Relaxed surfaces of SrKRh3PtBi4 (Pm)

Miller indices refer to the conventional cell with roughly a = 4.8 Å, b = 4.7 Å, c = 10.8 Å, beta = 88.2°. A slab's termination, or an adsorbate's site, needn't be the most stable one. Unless it was free, the lattice is the bulk crystal's, which may come from another functional.

A (001) slab (8 Bi, 2 K, 2 Pt, 6 Rh and 2 Sr atoms), relaxed in r2SCAN+rVV10 with the first 6 atoms held:
20
Lattice="6.8002 0 0 0.1449 6.7987 0 0 0 26.0736" pbc="T T F"
Pt 5.852 2.401 11.867
Pt 2.525 5.8 11.867
Sr 2.488 2.436 13.165
Sr 5.961 5.835 13.165
Bi 5.832 2.381 14.577
Bi 2.504 5.78 14.577
K 2.534 5.809 7.692
Rh 2.465 2.414 9.303
Rh 5.938 5.812 9.303
Bi 0.714 0.726 10.391
Bi 4.214 4.098 10.391
Bi 4.125 0.71 10.47
Bi 0.787 4.098 10.469
Rh 1.072 1.047 15.704
Rh 4.542 4.449 15.704
Rh 4.077 0.662 15.78
Rh 0.747 4.059 15.766
Bi 2.766 2.722 16.926
Bi 6.253 6.107 16.926
K 6.068 2.611 18.306

A (001) slab (4 Bi, 1 K, 1 Pt, 3 Rh and 1 Sr atoms), relaxed in r2SCAN+rVV10 with the first 4 atoms held:
10
Lattice="4.757 0 0 0 4.8594 0 0 0 24.7439" pbc="T T F"
Bi 0 1.026 10.413
Bi 2.378 3.437 10.47
Pt 2.378 1.002 11.867
Sr 0 3.482 13.165
K 2.378 1.013 7.74
Rh 0 3.456 9.283
Bi 2.378 1.009 14.572
Rh 0 1.49 15.706
Rh 2.378 3.417 15.751
Bi 0 3.872 16.929

A (100) slab (12 Bi, 3 K, 3 Pt, 9 Rh and 3 Sr atoms), relaxed in r2SCAN+rVV10 with the first 10 atoms held:
30
Lattice="4.757 0 0 0 10.5203 0 0 0 28.1134" pbc="T T F"
Bi 2.378 1.096 12.636
Pt 2.378 3.803 12.762
Bi 0 5.256 12.837
K 2.378 7.888 12.89
Rh 0 10.502 13.165
Rh 2.378 10.339 14.998
Sr 0 2.418 15.194
Bi 2.378 5.113 15.244
Rh 0 6.398 15.31
Bi 0 9.127 15.477
Bi 2.378 1.054 7.801
Bi 0 5.018 7.846
K 2.378 7.935 7.827
Pt 2.378 3.721 8.233
Rh 0 0.105 8.596
Rh 2.378 10.389 10.245
Rh 0 6.43 10.252
Sr 0 2.484 10.405
Bi 2.378 5.301 10.405
Bi 0 9.108 10.689
Bi 2.378 1.114 17.398
Pt 2.378 3.84 17.833
Bi 0 5.225 17.758
K 2.378 7.783 17.754
Rh 0 10.445 17.869
Rh 2.378 10.268 19.602
Sr 0 2.363 19.802
Rh 0 6.42 20.112
Bi 0 9.168 20.276
Bi 2.378 5.176 20.385

A (010) slab (12 Bi, 3 K, 3 Pt, 9 Rh and 3 Sr atoms), relaxed in r2SCAN+rVV10 with the first 10 atoms held:
30
Lattice="4.8594 0 0 0.3752 10.5136 0 0 0 27.4525" pbc="T T F"
Bi 3.901 1.255 12.537
Rh 3.831 3.988 12.537
Bi 1.401 5.218 12.537
Sr 3.857 7.97 12.537
Rh 1.917 10.477 12.537
Rh 3.379 0.06 14.915
K 1.36 2.585 14.915
Bi 3.812 5.275 14.915
Pt 1.377 6.672 14.915
Bi 1.349 9.382 14.915
Bi 1.325 5.017 7.444
Bi 3.505 1.109 7.667
Rh 3.739 3.832 7.745
Sr 3.797 7.978 8.051
Rh 1.053 0.114 8.265
Pt 1.357 6.429 9.898
Bi 3.783 5.098 10.056
K 1.303 2.547 10.161
Rh 3.808 10.424 10.163
Bi 1.374 9.146 10.343
Sr 3.811 8.022 17.003
Bi 3.945 1.413 17.214
Rh 1.622 0.027 17.292
Bi 1.315 5.293 17.372
Rh 3.738 4.172 17.548
Rh 4.749 10.081 19.03
Pt 1.083 7.29 19.199
Bi 3.588 5.895 19.747
K 1.357 2.632 19.804
Bi 2.329 9.544 19.904

A (10-2) slab (12 Bi, 3 K, 3 Pt, 9 Rh and 3 Sr atoms), relaxed in r2SCAN+rVV10 with the first 12 atoms held:
30
Lattice="4.757 0 0 0 14.5749 0 0 0 25.8408" pbc="T T F"
Bi 0 6.475 11.05
Rh 0 13.534 11.285
Bi 2.378 0.142 11.634
Bi 0 10.967 12.093
Rh 2.378 12.191 12.544
Bi 2.378 4.764 12.749
K 2.378 8.403 12.844
Pt 2.378 2.077 13.531
Rh 0 5.679 13.655
Sr 0 13.998 14.421
Bi 0 3.11 14.555
Rh 0 10.168 14.791
Rh 0 2.336 8.149
Bi 2.378 3.522 8.243
Bi 0 14.357 8.618
Rh 2.378 0.965 9.095
Bi 2.378 8.154 9.148
K 2.378 11.68 9.163
Pt 2.378 5.535 10.078
Rh 0 9.009 10.232
Sr 0 2.762 11.013
Bi 2.378 11.381 15.11
Bi 0 7.62 15.661
Rh 2.378 8.887 15.964
Bi 2.378 1.258 16.245
K 2.378 5.02 16.658
Rh 0 1.937 17.024
Pt 2.378 13.183 17.127
Sr 0 10.753 17.612
Bi 0 14.136 18.256

A (001) slab (8 Bi, 2 K, 2 Pt, 6 Rh and 2 Sr atoms), relaxed in RPBE with the first 9 atoms held:
20
Lattice="6.9591 0 0 0.1567 6.9573 0 0 0 26.4101" pbc="T T F"
K 2.591 5.935 6.44
Rh 2.517 2.461 8.141
Rh 6.075 5.939 8.141
Bi 0.725 0.732 9.258
Bi 4.21 0.715 9.336
Bi 0.802 4.186 9.335
Bi 4.306 4.187 9.258
Pt 5.979 2.444 10.771
Pt 2.578 5.923 10.771
Sr 2.545 2.493 12.101
Sr 6.107 5.967 12.101
Bi 5.977 2.442 13.541
Bi 2.601 5.945 13.565
Rh 1.127 1.112 14.677
Rh 0.78 4.165 14.735
Rh 4.695 4.58 14.677
Rh 4.193 0.697 14.782
Bi 2.853 2.819 15.912
Bi 6.441 6.268 15.912
K 6.234 2.693 17.342

A (001) slab with H added as an adsorbate (8 Bi, 1 H, 2 K, 2 Pt, 6 Rh and 2 Sr atoms), relaxed in RPBE with the first 11 atoms held:
21
Lattice="6.9591 0 0 0.1567 6.9573 0 0 0 26.4101" pbc="T T F"
K 6.229 2.688 6.556
Bi 2.852 2.804 7.991
Bi 6.426 6.266 7.991
Rh 4.18 0.685 9.138
Rh 1.124 1.097 9.226
Rh 0.777 4.161 9.153
Rh 4.68 4.578 9.226
Bi 5.983 2.448 10.355
Bi 2.582 5.927 10.355
Sr 2.55 2.494 11.786
Sr 6.108 5.972 11.786
Pt 6.031 2.316 13.112
Pt 2.641 5.868 13.134
Bi 4.228 0.672 14.579
Bi 4.351 4.128 14.634
Bi 0.805 4.161 14.55
Bi 0.74 0.668 14.699
Rh 2.53 2.443 15.708
Rh 6.039 5.917 15.884
H 5.462 6.592 17.242
K 2.713 5.88 17.514

A (001) slab with H added as an adsorbate (8 Bi, 1 H, 2 K, 2 Pt, 6 Rh and 2 Sr atoms), relaxed in RPBE with the first 9 atoms held:
21
Lattice="6.9591 0 0 0.1567 6.9573 0 0 0 26.4101" pbc="T T F"
K 2.591 5.935 6.44
Rh 2.517 2.461 8.141
Rh 6.075 5.939 8.141
Bi 0.725 0.732 9.258
Bi 4.21 0.715 9.336
Bi 0.802 4.186 9.335
Bi 4.306 4.187 9.258
Pt 5.979 2.444 10.771
Pt 2.578 5.923 10.771
Sr 2.453 2.4 12.062
Sr 6.015 5.867 12.126
Bi 2.537 5.933 13.546
Bi 6.039 2.46 13.571
Rh 3.835 3.745 14.6
Rh 4.158 0.81 14.673
Rh 0.218 0.225 14.787
Rh 0.753 4.342 14.912
H 1.023 5.873 15.765
Bi 2.071 2.108 15.88
Bi 5.38 5.603 15.946
K 5.651 2.223 17.345

A (001) slab with S added as an adsorbate (8 Bi, 2 K, 2 Pt, 6 Rh, 1 S and 2 Sr atoms), relaxed in RPBE with the first 11 atoms held:
21
Lattice="6.9591 0 0 0.1567 6.9573 0 0 0 26.4101" pbc="T T F"
K 6.229 2.688 6.556
Bi 2.852 2.804 7.991
Bi 6.426 6.266 7.991
Rh 4.18 0.685 9.138
Rh 1.124 1.097 9.226
Rh 0.777 4.161 9.153
Rh 4.68 4.578 9.226
Bi 5.983 2.448 10.355
Bi 2.582 5.927 10.355
Sr 2.55 2.494 11.786
Sr 6.108 5.972 11.786
Pt 5.849 2.317 13.137
Pt 2.648 5.992 13.156
Bi 0.767 4.152 14.176
Bi 0.687 0.677 14.796
Bi 4.189 0.693 14.809
Bi 4.25 4.15 14.796
Rh 2.181 2.698 15.985
Rh 6.305 5.599 15.985
S 0.698 4.085 17.136
K 2.866 6.204 17.798

A (001) slab with S added as an adsorbate (8 Bi, 2 K, 2 Pt, 6 Rh, 1 S and 2 Sr atoms), relaxed in RPBE with the first 11 atoms held:
21
Lattice="6.9591 0 0 0.1567 6.9573 0 0 0 26.4101" pbc="T T F"
K 6.229 2.688 6.556
Bi 2.852 2.804 7.991
Bi 6.426 6.266 7.991
Rh 4.18 0.685 9.138
Rh 1.124 1.097 9.226
Rh 0.777 4.161 9.153
Rh 4.68 4.578 9.226
Bi 5.983 2.448 10.355
Bi 2.582 5.927 10.355
Sr 2.55 2.494 11.786
Sr 6.108 5.972 11.786
Pt 5.934 2.414 13.123
Pt 2.479 5.891 13.127
Bi 4.194 0.649 14.553
Bi 0.723 4.19 14.603
Bi 4.282 4.203 14.637
Bi 0.659 0.682 14.67
Rh 2.491 2.433 15.62
Rh 6.023 5.921 16.034
K 2.689 6.007 17.966
S 6.3 6.027 18.205

A (001) slab (8 Bi, 2 K, 2 Pt, 6 Rh and 2 Sr atoms), relaxed in RPBE with the first 11 atoms held:
20
Lattice="6.9591 0 0 0.1567 6.9573 0 0 0 26.4101" pbc="T T F"
K 6.229 2.688 6.556
Bi 2.852 2.804 7.991
Bi 6.426 6.266 7.991
Rh 4.18 0.685 9.138
Rh 1.124 1.097 9.226
Rh 0.777 4.161 9.153
Rh 4.68 4.578 9.226
Bi 5.983 2.448 10.355
Bi 2.582 5.927 10.355
Sr 2.55 2.494 11.786
Sr 6.108 5.972 11.786
Pt 5.952 2.418 13.114
Pt 2.555 5.9 13.136
Bi 0.699 0.713 14.647
Bi 4.192 0.696 14.575
Bi 0.777 4.162 14.569
Bi 4.286 4.162 14.647
Rh 2.492 2.44 15.773
Rh 6.054 5.915 15.773
K 2.561 5.906 17.466
